Relaxed structures from a DFT study of the threading mixed (a+c) dislocation in InN (P63mc)

They can include metastable forms and reference structures, such as a clean host or a free molecule. Learned potentials proposed many of the starting structures, and made any amorphous part.

A clean dipole's atoms and cell (168 In and 168 N atoms), relaxed in r2SCAN:
336
Lattice="21.0962 -21.5413 2.2143 21.0781 21.5413 -3.5104 0 0 5.722" pbc="T T T"
N 25.822 14.845 -2.306
N 24.02 11.778 -2.246
In 29.308 12.754 -2.146
N 17.02 11.8 -2.017
N 20.544 11.79 -2.043
N 15.337 14.934 -1.976
N 22.399 14.88 -2.009
In 27.552 9.759 -1.915
N 18.899 14.89 -1.909
N 24.366 17.968 -1.857
In 25.82 12.801 -1.69
N 20.912 17.972 -1.711
In 25.891 6.708 -1.6
N 37.663 3.659 -1.478
In 13.448 9.724 -1.476
In 24.069 9.752 -1.545
In 15.239 12.844 -1.368
In 22.328 12.82 -1.402
In 24.186 15.891 -1.355
In 15.314 6.629 -1.299
In 22.421 6.68 -1.312
In 17.01 9.74 -1.333
In 20.562 9.747 -1.35
In 18.798 12.819 -1.3
In 24.394 3.618 -1.157
In 18.895 6.673 -1.22
In 17.138 15.903 -1.179
In 20.685 15.894 -1.181
N 34.26 3.791 -1.148
In 39.414 2.53 -0.97
In 20.907 3.608 -1.021
In 22.692 18.982 -0.96
In 19.178 18.972 -0.911
In 26.637 0.586 -0.826
In 35.96 2.545 -0.788
In 23.137 0.537 -0.728
N 32.674 6.787 -0.579
In 25.419 -2.519 -0.317
In 32.652 2.718 -0.285
N 30.797 3.804 -0.329
N 30.969 9.777 -0.257
N 31.126 -3.279 -0.181
In 34.485 5.719 -0.207
In 29.076 -2.401 -0.069
N 6.232 3.525 -0.111
N 32.851 -6.518 -0.006
N 29.22 6.78 0.045
N 29.221 12.78 0.009
In 27.433 -5.541 0.086
In 32.804 8.774 0.183
N 27.473 9.775 0.239
In 29.29 -8.616 0.324
N 9.714 -3.804 0.32
In 4.329 2.519 0.331
N 8.233 6.53 0.267
In 13.404 -5.719 0.442
N 34.84 -3.443 0.361
In 11.569 -2.718 0.364
In 31.058 5.759 0.422
N 9.988 9.733 0.449
In 31.028 -5.391 0.468
N 38.466 -3.55 0.509
N 10.036 3.28 0.467
N 25.752 12.843 0.469
In 32.789 -8.622 0.624
In 7.986 2.401 0.578
N 27.665 3.654 0.586
N 11.758 6.518 0.641
N 25.826 6.697 0.556
N 24.021 9.764 0.615
N 8.138 -6.78 0.694
In 6.341 5.542 0.733
In 29.309 8.788 0.716
N 13.48 9.734 0.711
In 11.725 -8.774 0.833
N 40.729 -0.496 0.835
N 17.021 9.742 0.844
N 20.546 9.752 0.818
N 15.257 12.867 0.812
N 22.286 12.854 0.763
N 24.12 15.96 0.808
In 34.642 -5.559 0.865
N 37.186 -0.468 0.851
N 33.63 -0.295 0.89
N 15.341 6.608 0.886
N 22.402 6.662 0.853
In 27.551 11.783 0.946
N 18.787 12.844 0.872
In 33.051 -2.401 1.022
N 30.105 0.608 1.046
N 13.75 3.443 1.009
N 24.372 3.574 1.005
N 18.902 6.652 0.953
N 17.131 15.945 0.997
N 20.647 15.947 0.988
In 9.977 -5.759 1.071
In 29.451 2.679 1.091
In 9.936 5.391 1.115
In 27.645 5.722 1.096
N 6.581 -3.653 1.235
N 39.429 2.578 1.201
N 17.376 3.551 1.157
N 20.918 3.57 1.151
In 25.822 8.741 1.171
N 22.633 19.065 1.208
In 36.7 -2.548 1.255
In 11.694 8.622 1.271
In 24.069 11.791 1.316
In 25.888 14.834 1.26
N 19.137 19.04 1.266
N 26.677 0.502 1.352
N 35.944 2.617 1.378
In 13.447 11.817 1.384
N 12.544 0.295 1.539
N 16.1 0.469 1.499
N 19.643 0.497 1.483
N 23.172 0.488 1.451
In 13.55 5.559 1.513
In 24.189 5.651 1.506
In 15.24 8.697 1.494
In 22.329 8.722 1.459
In 17.009 11.802 1.528
In 20.561 11.795 1.511
In 22.418 14.863 1.549
In 18.8 8.723 1.562
In 15.311 14.913 1.562
In 18.891 14.869 1.64
In 6.564 -5.722 1.745
In 8.368 -2.679 1.74
N 9.02 -0.608 1.695
In 35.484 0.536 1.733
In 38.995 0.502 1.651
In 11.962 2.401 1.67
In 26.147 2.576 1.703
In 17.142 5.639 1.683
In 20.688 5.648 1.68
In 24.389 17.924 1.703
N 18.346 -2.577 1.849
N 21.879 -2.588 1.808
In 20.901 17.934 1.839
N 20.087 -17.907 1.914
N 23.661 -17.924 1.928
N 25.467 -2.583 1.867
In 15.61 2.548 1.903
In 22.698 2.56 1.902
N 32.539 2.831 1.855
N 34.425 5.763 1.946
N 14.861 -2.616 2.026
N 5.591 -0.501 2
In 32.043 0.746 1.962
In 19.184 2.57 1.952
N 22.107 -14.858 2.126
N 20.34 -5.66 2.079
N 23.893 -5.657 2.089
N 29.142 -2.476 2.121
N 2.086 -0.487 2.099
In 37.739 3.589 2.081
N 25.704 -14.9 2.216
N 18.567 -14.845 2.2
N 20.438 -11.792 2.249
N 24 -11.8 2.245
N 22.215 -8.729 2.206
N 16.82 -5.672 2.232
In 28.51 -0.358 2.193
N 18.676 -8.726 2.292
N 25.78 -8.703 2.285
N 27.479 -5.576 2.268
In 17.908 -0.501 2.299
In 21.437 -0.51 2.27
In 24.971 -0.496 2.25
N 32.726 8.775 2.338
N 16.921 -11.782 2.423
N 27.577 -11.809 2.398
In 5.064 -2.576 2.352
In 14.399 -0.536 2.382
In 34.369 3.685 2.423
In 21.853 -18.999 2.492
N 15.086 -14.79 2.458
N 29.33 -8.612 2.514
N 11.456 -2.83 2.503
N 4.377 2.584 2.515
N 15.163 -8.759 2.553
N 13.345 -5.762 2.594
In 20.132 -3.578 2.604
In 23.684 -3.565 2.61
In 10.958 -0.746 2.611
N 30.944 5.772 2.575
N 31.097 -5.393 2.668
In 16.656 -3.589 2.729
In 20.336 -15.919 2.771
In 23.87 -15.924 2.776
N 13.405 -11.772 2.771
N 32.831 -8.601 2.813
In 22.125 -6.656 2.814
In 27.322 -3.462 2.772
In 7.425 0.358 2.841
N 8.053 2.477 2.768
In 16.843 -15.914 2.929
In 22.212 -12.832 2.896
In 20.459 -9.747 2.942
In 23.992 -9.739 2.93
In 18.615 -6.664 2.896
In 25.688 -6.616 2.893
In 3.885 0.497 2.898
N 6.387 5.577 2.915
N 29.221 8.761 2.87
In 25.756 -12.851 2.967
In 18.699 -12.837 2.988
N 11.647 -8.775 2.987
In 32.796 6.751 2.992
In 16.97 -9.755 3.124
In 27.543 -9.723 3.072
In 29.269 -6.512 3.145
N 34.678 -5.519 3.05
In 13.286 -3.684 3.071
N 27.472 11.767 3.1
In 29.292 -12.925 3.186
In 15.165 -6.712 3.163
N 9.863 -5.772 3.224
N 33.059 -2.327 3.221
In 31.04 3.769 3.244
In 15.215 -12.801 3.257
In 31.04 -9.719 3.335
In 31.062 -3.296 3.33
N 29.302 2.474 3.251
N 10.005 5.393 3.315
N 27.549 5.641 3.254
N 25.753 8.699 3.33
In 31.061 9.758 3.313
N 36.68 -2.484 3.439
In 6.232 3.462 3.419
In 13.481 -9.758 3.477
In 32.805 -6.523 3.521
N 11.737 8.601 3.46
In 11.715 -6.751 3.641
In 29.33 6.77 3.621
N 22.287 8.688 3.624
N 13.479 11.808 3.572
N 13.585 5.519 3.698
N 24.123 5.582 3.67
N 15.258 8.674 3.674
N 18.788 8.698 3.733
N 38.945 0.58 3.826
N 20.65 5.595 3.849
In 8.176 6.512 3.793
N 6.468 -5.64 3.903
In 9.957 -3.769 3.893
In 34.793 -3.506 3.885
N 8.219 -2.474 3.899
N 35.438 0.633 3.906
N 11.969 2.327 3.869
N 26.06 2.463 3.86
N 17.135 5.596 3.858
In 9.982 -9.758 3.962
In 38.442 -3.597 4.05
In 9.972 3.296 3.978
In 9.944 9.719 3.982
N 32.073 0.955 4.128
N 15.59 2.484 4.087
N 19.143 2.502 4.128
N 22.638 2.477 4.07
In 27.807 3.697 4.155
In 11.712 6.523 4.168
In 8.249 -6.77 4.27
N 21.38 -0.587 4.446
N 24.906 -0.594 4.426
N 28.421 -0.554 4.383
In 37.17 -0.538 4.393
In 40.701 -0.541 4.379
In 33.623 -0.431 4.423
N 4.977 -2.463 4.508
N 17.858 -0.58 4.474
In 13.704 3.507 4.533
N 14.352 -0.633 4.554
In 30.048 0.768 4.598
N 21.884 -18.953 4.67
In 17.352 3.597 4.697
In 6.724 -3.697 4.804
N 20.082 -3.634 4.775
N 23.655 -3.618 4.789
N 10.989 -0.956 4.777
N 20.343 -15.881 4.94
N 16.579 -3.659 4.893
N 23.897 -15.884 4.95
N 22.104 -6.683 4.986
N 27.322 -3.525 4.964
In 16.083 0.538 5.041
In 19.614 0.542 5.027
N 7.336 0.554 5.031
In 21.446 -21.031 5.133
N 16.823 -15.869 5.093
N 22.216 -12.812 5.068
N 25.781 -12.838 5.146
N 20.437 -9.749 5.11
N 23.998 -9.742 5.106
N 18.564 -6.696 5.061
N 25.7 -6.641 5.076
In 12.537 0.431 5.071
N 3.82 0.594 5.074
N 18.677 -12.815 5.153
N 13.176 -3.791 5.223
In 8.963 -0.767 5.247
N 16.919 -9.76 5.284
N 27.576 -9.732 5.259
N 15.083 -6.752 5.319
N 29.325 -6.529 5.342
N 29.332 -12.929 5.375
N 15.164 -12.782 5.414
In 18.33 -2.53 5.4
In 21.847 -2.542 5.352
In 20.138 -17.963 5.466
In 23.69 -17.976 5.471
N 31.083 -9.733 5.524
In 5.551 -0.585 5.544
N 13.404 -9.769 5.632
In 20.333 -5.622 5.632
In 23.866 -5.617 5.636
In 14.877 -2.545 5.583
In 2.05 -0.536 5.643
In 22.128 -14.885 5.675
In 18.618 -14.877 5.758
In 25.692 -14.925 5.754
In 20.46 -11.794 5.803
In 23.993 -11.803 5.791
In 18.697 -8.705 5.849
In 22.211 -8.71 5.757
In 25.754 -8.69 5.827
N 11.593 -6.787 5.792
In 16.84 -5.628 5.789
In 27.544 -11.818 5.933
In 15.168 -14.83 6.025
In 16.971 -11.786 5.985
N 9.89 -9.777 6.115
In 15.214 -8.74 6.117
In 13.482 -11.783 6.338
N 21.39 -20.955 7.308

A clean dipole's atoms and cell (168 In and 168 N atoms), relaxed in r2SCAN:
336
Lattice="21.0392 -21.4873 2.1685 21.3539 21.4873 -3.0666 0 0 5.722" pbc="T T T"
N 26.067 13.278 -1.909
N 15.43 13.417 -1.805
N 19.023 13.35 -1.656
N 22.56 13.296 -1.691
In 29.565 11.224 -1.647
N 24.474 16.329 -1.569
In 11.839 11.308 -1.47
N 20.995 16.392 -1.453
N 17.405 16.47 -1.498
In 27.86 8.186 -1.38
In 13.622 8.148 -1.27
In 26.077 11.234 -1.261
In 27.883 14.272 -1.349
In 15.373 11.32 -1.173
N 23.184 19.438 -1.183
In 24.345 8.202 -1.102
In 22.535 11.245 -1.052
N 19.703 19.458 -1.12
In 26.236 5.156 -1.039
In 17.226 8.227 -1.048
In 20.805 8.208 -0.995
In 18.971 11.28 -1.024
In 24.361 14.266 -1.022
In 17.235 14.367 -0.978
In 22.74 5.144 -0.888
In 19.194 5.16 -0.86
In 20.825 14.314 -0.909
In 28.313 2.152 -0.823
In 39.362 1.031 -0.717
In 24.823 2.071 -0.703
N 36.272 5.235 -0.704
In 19.242 17.388 -0.668
In 22.791 17.366 -0.704
In 35.82 1.116 -0.629
In 17.817 2.093 -0.617
In 21.319 2.083 -0.637
In 26.872 -0.999 -0.427
N 32.203 -1.899 -0.28
In 38.052 4.118 -0.286
In 21.484 20.459 -0.338
In 7.251 0.878 -0.16
In 29.154 -4.061 0.031
N 32.833 5.26 -0.006
In 3.944 0.974 0.051
In 34.649 4.114 0.138
N 9.267 1.91 0.212
N 34.752 -4.828 0.339
N 8.268 4.968 0.261
N 31.228 8.249 0.308
In 31.092 -7.033 0.484
N 29.482 11.247 0.507
In 11.593 -4.108 0.559
In 6.303 4.038 0.554
N 10.127 8.089 0.563
In 32.796 -3.823 0.7
In 33.061 7.23 0.729
N 11.882 11.321 0.723
N 29.642 5.136 0.774
N 27.8 8.185 0.778
N 27.793 14.344 0.811
In 34.658 -6.972 0.903
N 11.897 4.848 0.863
N 13.647 8.123 0.924
N 26.023 11.262 0.901
In 8.276 7.022 1.022
In 31.32 10.259 0.983
N 15.406 11.316 1.014
In 9.965 -7.226 1.144
N 37.223 -1.921 1.126
N 26.184 5.148 1.117
N 17.24 8.202 1.133
N 24.313 8.204 1.06
N 18.979 11.282 1.15
N 22.514 11.267 1.114
N 24.323 14.331 1.141
N 6.586 -5.143 1.183
In 32.254 -0.392 1.211
N 31.945 1.987 1.212
In 9.937 3.822 1.211
N 15.595 5.059 1.224
N 20.805 8.198 1.175
N 17.263 14.377 1.201
N 28.227 2.155 1.324
In 31.453 4.153 1.306
N 19.202 5.128 1.316
N 22.735 5.121 1.28
In 29.627 7.206 1.316
N 20.812 14.352 1.262
In 36.651 -4.001 1.389
In 11.841 6.994 1.439
In 27.823 10.221 1.431
N 30.154 -0.671 1.55
N 39.427 1.09 1.454
N 35.985 1.405 1.501
N 24.819 2.036 1.465
N 21.332 2.053 1.535
N 19.237 17.449 1.511
N 22.763 17.438 1.467
N 14.281 1.938 1.606
N 17.825 2.055 1.557
In 13.6 10.227 1.558
In 8.396 -4.153 1.725
N 8.95 -1.99 1.65
N 26.914 -1.042 1.739
In 9.287 0.39 1.694
In 26.105 7.203 1.689
In 24.306 10.244 1.724
In 26.12 13.273 1.652
In 15.403 13.386 1.727
N 5.231 -2.171 1.751
N 23.435 -1.052 1.781
N 19.935 -1.036 1.818
In 27.976 4.211 1.796
In 15.446 7.162 1.766
In 17.17 10.276 1.781
In 20.754 10.25 1.838
N 21.448 20.533 1.833
N 12.983 -1.387 1.935
N 16.433 -1.062 1.891
In 39.065 -0.993 1.902
In 13.793 4.028 1.907
N 38.067 4.251 1.876
In 19.03 7.203 1.895
In 22.59 7.187 1.868
In 19.02 13.318 1.891
In 22.583 13.286 1.866
N 21.973 -16.328 2.014
N 22.03 -4.136 2.041
N 7.191 0.653 2.006
In 24.511 4.107 1.989
In 24.519 16.31 1.993
In 17.407 16.382 2.035
N 25.584 -16.366 2.078
N 18.434 -16.29 2.099
N 18.493 -4.123 2.111
N 25.605 -4.146 2.066
In 35.786 -0.647 2.074
In 30.019 1.372 2.144
In 17.429 4.127 2.052
In 20.992 4.123 2.068
In 20.999 16.349 2.096
N 20.386 -13.28 2.238
N 23.965 -13.313 2.224
N 20.405 -7.197 2.238
N 23.976 -7.216 2.219
In 4.911 -4.225 2.2
N 29.253 -4.071 2.218
N 3.985 1.024 2.217
In 26.598 1.043 2.205
In 21.515 -20.482 2.276
N 22.232 -10.255 2.274
N 25.826 -10.275 2.336
N 14.999 -4.228 2.278
In 19.604 1.039 2.328
In 23.101 1.023 2.287
In 37.771 2.183 2.33
N 34.527 4.197 2.287
N 27.596 -13.368 2.392
N 16.837 -13.256 2.429
N 18.669 -10.244 2.373
N 16.873 -7.212 2.398
N 27.565 -7.175 2.35
In 16.128 1.019 2.377
In 19.695 19.41 2.429
In 23.186 19.394 2.369
In 28.75 -1.975 2.484
N 33.735 -0.174 2.507
In 12.822 0.662 2.528
In 34.108 2.052 2.457
In 20.192 -17.395 2.636
In 23.74 -17.409 2.606
N 15.134 -10.219 2.645
N 29.406 -10.218 2.561
In 21.703 -2.062 2.572
In 25.209 -2.068 2.552
In 18.214 -2.049 2.636
In 7.023 -1.391 2.582
In 3.61 -1.062 2.646
N 13.341 -7.201 2.741
N 31.168 -6.985 2.678
N 11.465 -4.19 2.707
N 6.399 4.05 2.74
In 22.158 -14.331 2.85
N 13.34 -13.23 2.826
In 20.274 -5.129 2.824
In 23.819 -5.139 2.797
In 14.774 -2.161 2.754
In 25.727 -14.357 2.917
In 22.191 -8.201 2.935
In 27.432 -5.078 2.896
N 33.074 -3.769 2.905
In 11.11 -2.043 2.893
In 36.353 5.142 2.858
N 32.96 7.233 2.884
In 18.628 -14.309 2.953
In 20.458 -11.259 2.991
In 24.009 -11.275 2.966
In 18.665 -8.201 3.036
In 25.765 -8.202 2.984
In 16.793 -5.151 2.967
N 10.771 0.186 2.989
In 5.819 1.961 2.97
In 27.593 -11.298 3.104
N 11.624 -10.233 3.077
N 34.729 -6.987 3.096
In 2.298 2.05 3.063
N 31.233 10.23 3.136
In 16.936 -11.246 3.185
In 29.361 -8.117 3.196
N 8.354 6.974 3.216
In 15.141 -14.302 3.253
In 15.161 -8.18 3.296
N 9.86 -7.226 3.298
In 13.295 -5.123 3.266
In 31.146 -4.852 3.27
In 31.128 -11.301 3.395
N 10.223 3.783 3.415
N 10.139 10.166 3.42
N 31.294 3.976 3.46
N 29.533 7.135 3.476
In 13.456 -11.229 3.556
In 32.888 -8.07 3.555
N 36.713 -3.975 3.574
In 33.058 5.225 3.568
N 11.923 7.008 3.634
N 27.752 10.189 3.589
In 11.707 -8.213 3.742
N 13.652 10.221 3.747
In 8.294 4.841 3.795
N 26.054 7.139 3.85
In 34.763 -4.929 3.857
N 8.231 -3.969 3.88
In 33.602 -1.764 3.9
N 15.486 7.154 3.947
In 31.327 8.235 3.882
N 24.268 10.225 3.887
In 9.994 -5.222 3.984
N 27.938 4.072 3.952
N 22.561 7.152 4.036
N 20.741 10.245 4.008
N 17.188 10.281 3.96
N 39.009 -0.932 4.069
N 13.869 4.009 4.093
N 19.026 7.178 4.069
In 10.074 8.073 4.089
N 24.474 4.043 4.156
N 17.432 4.078 4.232
N 20.968 4.072 4.242
In 8.231 -8.24 4.298
N 35.613 -0.881 4.268
N 30.149 1.111 4.284
In 29.746 5.172 4.339
N 21.56 -20.436 4.447
N 4.876 -4.081 4.358
N 26.591 0.972 4.379
In 10.668 1.775 4.389
In 11.916 4.947 4.382
N 16.087 0.969 4.544
N 19.571 0.981 4.498
N 23.069 0.964 4.458
N 37.635 2.189 4.485
In 6.683 -5.184 4.746
N 28.597 -2.169 4.663
N 21.648 -2.116 4.742
N 25.15 -2.133 4.723
In 37.261 -2.066 4.656
N 7.145 -1.118 4.724
N 12.679 0.905 4.722
In 31.941 2.226 4.731
N 34.09 2.325 4.655
N 23.789 -17.359 4.786
N 20.221 -17.341 4.809
N 18.14 -2.101 4.804
N 3.599 -0.98 4.82
In 15.597 5.138 4.755
N 14.638 -2.155 4.909
N 22.174 -14.292 5.02
N 20.225 -5.162 4.992
N 23.787 -5.173 4.972
N 18.622 -14.25 5.116
N 25.771 -14.344 5.095
N 24.019 -11.269 5.14
N 22.172 -8.21 5.105
N 16.715 -5.174 5.127
N 27.4 -5.147 5.08
N 11.083 -2.309 5.09
In 30.195 -0.897 5.099
In 14.329 2.082 5.138
N 5.661 2.167 5.149
N 20.443 -11.236 5.157
N 18.618 -8.206 5.199
N 25.765 -8.228 5.164
In 8.934 -2.229 5.168
N 2.228 2.129 5.232
In 19.855 -19.419 5.288
N 27.628 -11.32 5.291
N 16.891 -11.233 5.346
In 5.31 -2.175 5.325
In 23.396 -1.018 5.332
N 15.085 -14.263 5.411
N 29.387 -8.162 5.387
N 13.213 -5.215 5.424
In 16.373 -1.011 5.443
In 19.896 -1.003 5.369
N 15.091 -8.206 5.455
N 31.123 -4.975 5.458
In 12.819 -1.102 5.531
In 22.019 -16.372 5.564
In 25.623 -16.444 5.618
In 21.999 -4.103 5.588
In 25.554 -4.106 5.607
In 18.508 -16.321 5.658
N 13.379 -11.232 5.711
In 18.476 -4.08 5.664
In 20.421 -13.29 5.794
In 23.975 -13.339 5.771
In 22.236 -10.248 5.825
N 32.948 -8.087 5.751
In 20.403 -7.17 5.791
In 23.952 -7.191 5.767
In 14.992 -4.098 5.841
In 27.577 -13.415 5.925
In 25.804 -10.284 5.879
In 18.695 -10.231 5.932
N 11.601 -8.242 5.895
In 27.514 -7.169 5.892
In 16.898 -13.281 5.99
In 16.891 -7.161 5.959
In 29.359 -10.238 6.093
N 9.775 -5.251 6.131
In 15.194 -10.211 6.209
In 13.405 -7.169 6.307
In 13.444 -13.251 6.396
N 8.137 -8.257 6.446
In 11.707 -10.236 6.645
N 19.775 -19.353 7.456
